Relaxed structures from a DFT study of interstitial O near the interface of amorphous HfO2 on amorphous In3GaZn2O8

They can include metastable forms and reference structures, such as a clean host or a free molecule. Learned potentials proposed many of the starting structures, and made any amorphous part.

A periodic cell (Ga20Hf80In60O321Zn40), relaxed in HSE06:
521
Lattice="11 11 0 -11 11 0 0 0 26.6804" pbc="T T T"
O 4.346 5.788 0.329
In 1.717 9.244 0.269
O 4.337 16.776 0.327
In 1.719 20.241 0.266
O -5.954 11.027 0.529
O 5.041 11.04 0.541
O -7.522 8.285 0.719
O 3.478 8.291 0.721
Ga 0.831 4.077 0.754
Ga 0.831 15.078 0.756
O -0.492 5.395 0.921
O -0.491 16.396 0.919
In -1.359 1.827 0.957
In -1.362 12.825 0.954
O 0.405 7.788 1.122
Zn -5.935 12.883 1.109
Zn 5.064 12.899 1.116
O 0.41 18.784 1.118
O -3.969 5.311 1.43
Zn -4.098 7.398 1.421
Zn 6.902 7.396 1.421
O -3.967 16.311 1.424
O -3.573 9.673 1.469
O 7.429 9.675 1.469
O -2.145 7.358 1.565
O -2.144 18.358 1.564
In -1.392 9.4 1.793
In -1.393 20.402 1.792
O 0.601 2.591 1.913
O 0.696 10.218 1.899
In -9.099 11.944 1.93
In 1.9 11.946 1.935
O 0.599 13.591 1.913
O 0.694 21.216 1.895
O 1.941 5.069 1.964
In -6.15 9.521 1.959
In 4.851 9.525 1.96
O 1.939 16.066 1.972
In 3.659 6.532 2.107
In 3.66 17.528 2.107
Zn -3.787 11.416 2.299
Zn 7.213 11.422 2.294
In -2.104 5.278 2.356
Ga 0.731 6.461 2.403
O -7.442 13.156 2.434
O 3.557 13.159 2.439
Zn -5.066 15.135 2.434
In -2.104 16.276 2.351
Ga 0.732 17.462 2.404
O -1.768 11.415 2.481
O 9.231 11.417 2.482
O -4.554 13.289 2.51
O 6.446 13.295 2.518
Zn 5.941 15.142 2.456
O -1.826 3.216 2.775
O -5.622 7.63 2.758
O 5.379 7.632 2.757
O -1.827 14.215 2.769
O -7.893 10.412 2.919
O 3.108 10.413 2.923
Zn 3.023 3.823 3.272
O 2.115 7.364 3.266
Zn 3.022 14.824 3.28
O 2.116 18.366 3.264
O 4.605 5.042 3.439
O 4.603 16.044 3.449
O -5.238 10.712 3.547
O 5.765 10.713 3.547
O -0.511 5.985 3.658
In 1.521 9.256 3.692
O -0.511 16.981 3.656
In 1.518 20.257 3.688
Zn -6.799 11.846 3.847
Zn 4.205 11.848 3.847
O -0.755 9.105 3.884
O -0.757 20.106 3.88
In 0.001 3.355 4.006
Zn -3.233 13.446 3.968
Zn 7.767 13.449 3.977
In 0.001 14.355 4.001
O -3.111 5.637 4.243
O -3.109 16.636 4.238
O 0.648 1.287 4.31
O 0.65 12.286 4.309
In -1.07 11.122 4.523
In 9.926 11.125 4.522
In -5.244 6.592 4.667
In 5.756 6.588 4.66
In -1.777 7.397 4.675
In -1.781 18.397 4.666
O 1.846 4.001 4.756
O 1.845 14.995 4.764
O -3.734 8.109 4.868
O 7.263 8.107 4.868
O -3.002 11.685 4.941
O 7.995 11.689 4.947
In -4.384 9.946 5.321
In 6.617 9.947 5.322
O -7.548 12.318 5.505
O 3.453 12.32 5.503
O -1.2 3.691 5.641
O -1.205 14.677 5.635
O 3.817 6.91 5.667
O -9.177 9.307 5.734
O 1.829 9.3 5.739
O -3.94 14.102 5.679
O 7.061 14.109 5.687
O 3.813 17.913 5.666
Ga -2.916 15.661 5.849
Ga -2.913 4.666 5.857
In 2.592 5.266 6.221
In 2.594 16.266 6.224
O -6.279 9.712 6.314
O 4.721 9.715 6.314
In -9.49 12.107 6.253
In 1.514 12.114 6.252
O -4.69 16.52 6.347
O -4.685 5.534 6.36
Ga -7.671 8.476 6.503
Ga 3.336 8.472 6.507
O -0.363 11.017 6.528
O 10.627 11.02 6.525
O -1.114 18.914 6.546
O -1.108 7.916 6.555
Ga -6.76 11.406 6.911
Ga 4.242 11.409 6.909
In -3.387 12.431 6.949
Zn -5.5 14.597 6.867
Zn 5.504 14.611 6.88
Zn 0.31 9.158 6.983
In 7.607 12.432 6.958
Zn 0.297 20.163 6.973
O -3.577 10.367 7.2
O 7.414 10.367 7.206
O -5.446 12.572 7.392
O 5.549 12.582 7.394
O -2.192 16.303 7.446
O 3.829 4.262 7.488
O -2.192 5.309 7.456
O 1.012 5.51 7.485
O 3.832 15.276 7.5
O 1.009 16.506 7.481
In -0.431 3.967 7.666
In -0.433 14.963 7.654
O 0.837 2.24 7.913
Ga -1.852 7.039 7.947
O -8.282 11.275 7.908
O 2.723 11.283 7.91
O 0.842 13.242 7.916
Ga -1.861 18.035 7.935
O -1.929 2.311 8.061
O -1.929 13.301 8.067
Zn -4.625 6.063 8.184
O 2.812 8.107 8.237
Zn -4.641 17.05 8.168
O 2.798 19.11 8.23
In -0.703 11.565 8.562
In 10.285 11.574 8.562
O 7.529 7.548 8.733
O -3.457 7.561 8.75
O -4.67 15.075 8.8
O 6.335 15.093 8.807
O 0.475 9.755 8.87
O 0.457 20.762 8.856
Zn 1.473 6.713 8.982
Zn 1.467 17.724 8.97
In 7.017 9.648 9.086
In -3.977 9.66 9.082
O -0.604 7.014 9.303
Zn -8.877 12.917 9.35
Zn 2.142 12.925 9.345
O -0.603 18.015 9.283
Zn -5.585 12.313 9.405
Zn 5.418 12.318 9.408
In 4.304 4.452 9.537
In -8.403 9.77 9.523
In 2.618 9.776 9.524
In 4.315 15.482 9.547
O -5.991 10.382 9.569
O 5.009 10.389 9.575
In -2.981 3.363 9.743
O -1.966 10.033 9.727
O 9.018 10.038 9.731
O -3.718 12.247 9.721
O 7.286 12.263 9.71
In -2.989 14.35 9.743
O -0.975 4.233 9.787
O 5.269 6.407 9.827
O -0.977 15.233 9.775
O -5.709 6.43 9.851
O -7.022 13.443 9.876
O 3.991 13.468 9.878
O 2.663 5.636 10.238
O 2.669 16.678 10.23
Ga -0.5 8.79 10.268
Ga -0.514 19.799 10.252
O -0.593 1.194 10.512
O -0.578 12.185 10.511
O 1.334 8.007 10.694
O -8.694 11.432 10.735
O 2.337 11.45 10.735
O 1.306 19.042 10.697
Ga -1.204 5.902 10.793
Ga -1.215 16.902 10.767
In 6.996 7.042 10.989
In -3.967 7.082 11.012
In 3.779 7.16 11.132
O 1.644 2.944 11.172
O -2.992 5.275 11.175
O -4.341 9.103 11.167
O 6.63 9.06 11.157
In -2.489 11.556 11.233
In 8.501 11.582 11.242
O 1.649 13.976 11.177
O -2.998 16.252 11.163
In 3.802 18.177 11.152
O -1.857 18.655 11.32
O -1.822 7.671 11.369
O -7.436 9.142 11.53
O 3.567 9.13 11.528
Ga -5.847 10.128 11.535
Ga 5.152 10.121 11.545
In -0.392 14.029 11.534
In -0.398 3.021 11.573
O -2.498 2.702 11.76
Zn -10.26 11.378 11.83
Zn 0.771 11.381 11.819
O -2.478 13.69 11.76
In -7.448 12.906 11.911
In 3.59 12.94 11.908
In 2.038 4.759 12.092
O -0.159 9.678 12.068
O -6.944 15.047 12.095
O 4.048 15.099 12.084
In 2.025 15.81 12.072
O -0.134 16.24 12.149
O -0.217 20.686 12.072
O -0.125 5.195 12.159
O -5.578 11.883 12.219
O 5.44 11.878 12.213
O 5.413 6.735 12.547
O -5.562 6.757 12.566
In 1.353 8.299 12.764
In 1.319 19.336 12.766
Zn -2.976 4.196 12.904
Zn -2.953 15.191 12.902
O 8.051 10.697 13.019
O -0.173 1.511 13.149
O 2.627 6.562 13.14
O -2.856 10.754 13.072
O -0.137 12.525 13.134
O 2.614 17.615 13.138
In -1.9 19.8 13.073
In -1.783 8.816 13.164
Ga 4.981 5.076 13.264
Ga 4.976 16.103 13.275
O -8.372 11.999 13.562
O 2.677 12.092 13.567
O -5.8 9.852 13.656
O 5.188 9.859 13.68
O -0.253 7.425 13.824
O -4.599 15.085 13.813
O 6.373 15.077 13.811
O -0.312 18.517 13.844
O 1.248 3.906 13.933
O 1.249 15.012 13.94
Zn 5.859 8.049 13.987
Zn -5.095 8.065 13.993
O 7.724 7.744 14.107
O -3.23 7.797 14.136
Hf -4.676 11.432 14.223
Hf 6.355 11.413 14.208
Zn -7.625 10.359 14.335
O -1.821 4.575 14.411
Hf -0.028 5.53 14.36
Zn 3.337 10.403 14.363
O -1.778 15.55 14.408
Hf -0.049 16.617 14.358
Zn -1.372 11.804 14.497
O 2.275 8.738 14.61
Hf 1.213 13.136 14.628
O 2.226 19.771 14.64
Hf 1.198 2.014 14.681
Zn 9.786 11.747 14.686
O 4.314 5.282 14.993
O 4.301 16.299 15.003
O -5.797 12.933 15.11
O 5.206 12.913 15.115
O 0.939 11.007 15.234
Hf 3.127 6.976 15.318
O -0.255 10.189 15.28
Hf 3.134 18.009 15.333
O -10.517 10.955 15.387
O -3.004 11.536 15.41
O 8.075 11.479 15.377
Zn -2.714 6.719 15.587
O -0.558 13.347 15.626
Zn -2.731 17.728 15.592
O -0.549 2.455 15.656
O -6.104 7.973 15.668
O 4.887 7.951 15.687
O 1.488 5.875 15.805
Hf -5.183 14.912 15.789
Hf 5.797 14.889 15.787
O 1.469 16.946 15.796
O -0.996 5.932 16.237
O -5.192 10.745 16.172
O 5.897 10.76 16.201
O -8.54 13.372 16.233
O 2.453 13.355 16.224
O -1.004 16.949 16.236
O 3.167 10.645 16.342
O -7.903 10.722 16.288
Hf -1.76 3.855 16.436
O -4.058 5.444 16.385
O 7.463 13.811 16.408
O -3.512 13.853 16.422
Hf -1.703 14.833 16.425
O -4.091 16.489 16.394
Hf 1.341 9.627 16.703
Hf -9.643 9.742 16.675
Hf -6.672 12.208 16.851
Hf 4.328 12.174 16.852
O -3.368 7.927 17.089
O 7.632 7.952 17.077
O 2.415 7.835 17.211
Hf -5.196 8.935 17.208
Hf 5.794 8.929 17.207
Hf 7.773 11.911 17.311
Hf -3.218 11.95 17.337
O 2.478 18.834 17.255
O -6.352 14.398 17.351
O 4.616 14.411 17.354
O -0.212 19.29 17.383
O -0.239 8.237 17.464
O 0.136 4.116 17.601
Hf 0.622 6.374 17.626
O 0.165 15.102 17.561
Hf 0.65 17.423 17.632
O -1.57 10.699 17.724
O 9.466 10.692 17.665
Hf 2.022 3.317 17.91
Hf 2.053 14.312 17.905
O -1.757 2.088 18.238
O -2.359 4.672 18.217
O -1.725 13.11 18.219
O -2.341 15.674 18.189
O -5.063 12.276 18.32
O 5.938 12.273 18.33
Hf -3.923 6.023 18.352
O -5.707 7.39 18.432
Hf -1.98 8.81 18.383
Hf -3.909 17.019 18.356
Hf -1.964 19.819 18.35
O 5.311 7.395 18.457
O -6.52 9.901 18.531
O -3.81 10.02 18.528
O 7.221 10.032 18.54
O 1.258 10.647 18.457
O -9.72 10.679 18.474
O 4.509 9.895 18.563
O 2.18 5.186 18.709
O -7.641 12.889 18.683
O 3.368 12.866 18.677
O 2.181 16.191 18.702
O 0.896 2.143 19.125
O 0.917 13.139 19.122
Hf -0.519 0.577 19.226
Hf -0.51 11.576 19.232
O -5.004 15.798 19.33
O 5.982 15.803 19.33
Hf -0.946 3.685 19.435
Hf -7.383 8.154 19.393
Hf 5.238 13.994 19.449
Hf -0.933 14.697 19.422
O -0.302 5.889 19.517
O -2.666 7.184 19.521
Hf 3.673 8.162 19.478
Hf -5.762 13.995 19.452
O -0.304 16.878 19.495
O -2.643 18.196 19.503
O 1.56 7.744 19.8
O 1.508 18.734 19.751
O -0.988 9.487 20.032
Hf -5.112 10.695 20.039
Hf 5.899 10.715 20.038
O -0.985 20.505 20.002
Hf -8.507 11.682 20.093
Hf 2.495 11.689 20.101
O -4.17 13.432 20.507
O 6.82 13.435 20.521
Hf 1.544 5.792 20.638
Hf 1.537 16.792 20.629
O -1.169 1.953 20.702
O -2.282 4.503 20.735
O 3.658 6.533 20.671
O -8.286 9.725 20.75
O -6.489 12.04 20.729
O 4.511 12.045 20.737
O -1.166 12.963 20.692
O -2.285 15.508 20.714
O 3.627 17.566 20.657
O 2.725 9.747 20.782
O -5.936 9.028 20.909
O 5.068 9.028 20.936
O 0.49 4.001 21.036
O -10.365 11.199 21.002
O 0.633 11.201 21.003
O 0.49 15.004 21.032
Hf -1.689 6.343 21.147
Hf -1.691 17.346 21.138
Hf 0.714 9.086 21.206
O -6.686 14.689 21.166
O 4.295 14.694 21.15
Hf 0.707 20.086 21.192
O -3.683 10.631 21.389
O 7.311 10.636 21.404
O -8.697 12.932 21.721
O 2.298 12.935 21.725
O 0.117 6.987 21.891
O 0.113 17.989 21.874
Hf -3.507 14.488 21.986
Hf 7.488 14.491 21.999
Hf 0.32 2.158 22.076
O -2.943 7.609 22.111
Hf 0.313 13.161 22.079
O -2.947 18.609 22.104
Hf 4.396 16.499 22.228
Hf 4.401 5.489 22.259
O -4.587 5.213 22.392
O -4.58 16.21 22.396
O 2.262 5.639 22.542
O 2.26 16.641 22.532
Hf -7.098 9.142 22.601
Hf 3.9 9.162 22.636
Hf -2.778 9.524 22.666
Hf 8.217 9.522 22.671
Hf -6.844 13.146 22.658
Hf 4.154 13.161 22.66
O 1.969 8.571 22.844
O -0.763 9.403 22.812
O 1.964 19.567 22.825
O -0.767 20.405 22.801
O -2.138 5.361 23.081
O -6.787 11.036 23.123
O 4.21 11.058 23.14
O -2.131 16.362 23.069
O -2.107 2.619 23.281
O -6.203 7.375 23.273
O 4.793 7.384 23.289
O -4.8 13.36 23.253
O 6.194 13.366 23.267
O -2.098 13.619 23.268
O 4.04 15.059 23.636
O 0.601 0.684 23.721
O 4.038 4.042 23.653
O 0.599 11.688 23.724
O 0.424 3.254 23.819
Hf -3.728 6.588 23.805
Hf 1.352 6.868 23.826
O 0.426 14.26 23.817
Hf -3.721 17.583 23.803
Hf 1.356 17.869 23.82
O -2.376 10.915 24.247
O -3.711 8.65 24.266
O 7.294 8.642 24.27
O 8.623 10.912 24.254
Hf -1.281 4.218 24.555
O -7.792 12.819 24.564
O 3.212 12.846 24.574
Hf -1.28 15.222 24.551
Hf -0.48 10.255 24.695
Hf -3.456 12.702 24.665
Hf 7.541 12.706 24.676
Hf -0.479 21.255 24.69
O -7.249 9.206 24.85
O -0.06 5.914 24.915
O 3.758 9.223 24.862
O -4.859 11.2 24.942
O -0.058 16.917 24.908
O -5.236 5.81 25.006
O 5.765 5.811 25.002
O 6.144 11.197 24.95
O 2.815 17.312 25.043
O 2.816 6.314 25.05
O 0.594 8.512 25.249
O 0.596 19.512 25.242
Hf 1.172 1.907 25.257
Hf -6.868 11.119 25.268
Hf 4.135 11.141 25.282
Hf 1.169 12.913 25.26
O -2.961 3.511 25.486
O -2.576 6.251 25.483
O -2.965 14.51 25.471
O -2.569 17.24 25.478
Hf 3.848 4.35 25.617
Hf -6.505 7.396 25.592
Hf 4.499 7.403 25.592
Hf 3.849 15.341 25.604
Hf -3.698 9.9 26.075
Hf 7.309 9.898 26.076
O -0.146 0.579 26.192
O -0.404 3.129 26.21
O -1.695 9.159 26.219
O -0.148 11.583 26.196
O -0.408 14.131 26.208
O -1.691 20.155 26.218
O 2.163 3.516 26.281
Zn -4.24 4.688 26.309
O 2.159 14.524 26.281
Zn -4.237 15.687 26.304
Hf -0.968 7.117 26.366
O -5.736 14.203 26.419
O 5.267 14.192 26.402
Hf -0.963 18.116 26.363
O -8.618 11.293 26.509
O 2.378 11.302 26.51
O -4.951 8.311 26.555
O 6.051 8.314 26.557
O -3.042 11.97 26.624
O 7.961 11.969 26.631
